Relaxed crystal structures

HoCuAs2 (P4/nmm), relaxed in r2SCAN:
{"group": "P4/nmm", "origin": 2, "cell": {"a": 3.867, "c": 9.837}, "sites": [["Ho", "2c", 0.25, 0.25, 0.2645], ["Cu", "2a", 0.75, 0.25, 0], ["As", "2b", 0.75, 0.25, 0.5], ["As", "2c", 0.25, 0.25, 0.8405]]}

YbCuAs2 (P4/nmm), relaxed in r2SCAN:
{"group": "P4/nmm", "origin": 2, "cell": {"a": 3.899, "c": 9.726}, "sites": [["Yb", "2c", 0.25, 0.25, 0.2631], ["Cu", "2a", 0.75, 0.25, 0], ["As", "2b", 0.75, 0.25, 0.5], ["As", "2c", 0.25, 0.25, 0.846]]}

BaCu4As2 (R-3m), relaxed in r2SCAN:
{"group": "R-3m", "cell": {"a": 4.189, "c": 24.705}, "sites": [["Ba", "3a", 0, 0, 0], ["Cu", "6c", 0, 0, 0.1445], ["Cu", "6c", 0, 0, 0.4442], ["As", "6c", 0, 0, 0.2428]]}
